Relaxed structures: Cu4Co8Sn3Si

Hydrostatic pressure was applied to Cu4Co8Sn3Si. The atoms and the lattice relaxed at each pressure.

Cu4Co8Sn3Si (R-3m), at 2 GPa, spin-polarized, relaxed in PBEsol:
{"group": "R-3m", "cell": {"a": 4.062, "c": 39.972}, "sites": [["Co", "6c", 0, 0, 0.0631], ["Co", "6c", 0, 0, 0.1845], ["Co", "6c", 0, 0, 0.3117], ["Co", "6c", 0, 0, 0.443], ["Cu", "6c", 0, 0, 0.1257], ["Cu", "6c", 0, 0, 0.3764], ["Si", "3b", 0, 0, 0.5], ["Sn", "3a", 0, 0, 0], ["Sn", "6c", 0, 0, 0.2482]]}

Cu4Co8Sn3Si (R-3m), at 2 GPa, spin-polarized, relaxed in r2SCAN (doubtful):
{"group": "R-3m", "cell": {"a": 4.1, "c": 40.482}, "sites": [["Co", "6c", 0, 0, 0.0629], ["Co", "6c", 0, 0, 0.1841], ["Co", "6c", 0, 0, 0.3114], ["Co", "6c", 0, 0, 0.4434], ["Cu", "6c", 0, 0, 0.1258], ["Cu", "6c", 0, 0, 0.3763], ["Si", "3b", 0, 0, 0.5], ["Sn", "3a", 0, 0, 0], ["Sn", "6c", 0, 0, 0.2481]]}

Cu4Co8Sn3Si (R-3m), at 4 GPa, spin-polarized, relaxed in PBEsol:
{"group": "R-3m", "cell": {"a": 4.05, "c": 39.844}, "sites": [["Co", "6c", 0, 0, 0.0631], ["Co", "6c", 0, 0, 0.1845], ["Co", "6c", 0, 0, 0.3117], ["Co", "6c", 0, 0, 0.4429], ["Cu", "6c", 0, 0, 0.1257], ["Cu", "6c", 0, 0, 0.3763], ["Si", "3b", 0, 0, 0.5], ["Sn", "3a", 0, 0, 0], ["Sn", "6c", 0, 0, 0.2482]]}

Cu4Co8Sn3Si (R-3m), at 4 GPa, spin-polarized, relaxed in r2SCAN (doubtful):
{"group": "R-3m", "cell": {"a": 4.085, "c": 40.323}, "sites": [["Co", "6c", 0, 0, 0.0629], ["Co", "6c", 0, 0, 0.1841], ["Co", "6c", 0, 0, 0.3115], ["Co", "6c", 0, 0, 0.4433], ["Cu", "6c", 0, 0, 0.1258], ["Cu", "6c", 0, 0, 0.3763], ["Si", "3b", 0, 0, 0.5], ["Sn", "3a", 0, 0, 0], ["Sn", "6c", 0, 0, 0.2481]]}

Cu4Co8Sn3Si (R-3m), at 8 GPa, spin-polarized, relaxed in PBEsol:
{"group": "R-3m", "cell": {"a": 4.026, "c": 39.605}, "sites": [["Co", "6c", 0, 0, 0.0631], ["Co", "6c", 0, 0, 0.1846], ["Co", "6c", 0, 0, 0.3118], ["Co", "6c", 0, 0, 0.4428], ["Cu", "6c", 0, 0, 0.1257], ["Cu", "6c", 0, 0, 0.3763], ["Si", "3b", 0, 0, 0.5], ["Sn", "3a", 0, 0, 0], ["Sn", "6c", 0, 0, 0.2482]]}

Cu4Co8Sn3Si (R-3m), at 8 GPa, spin-polarized, relaxed in r2SCAN (doubtful):
{"group": "R-3m", "cell": {"a": 4.057, "c": 40.026}, "sites": [["Co", "6c", 0, 0, 0.0629], ["Co", "6c", 0, 0, 0.1842], ["Co", "6c", 0, 0, 0.3115], ["Co", "6c", 0, 0, 0.4432], ["Cu", "6c", 0, 0, 0.1258], ["Cu", "6c", 0, 0, 0.3763], ["Si", "3b", 0, 0, 0.5], ["Sn", "3a", 0, 0, 0], ["Sn", "6c", 0, 0, 0.2481]]}
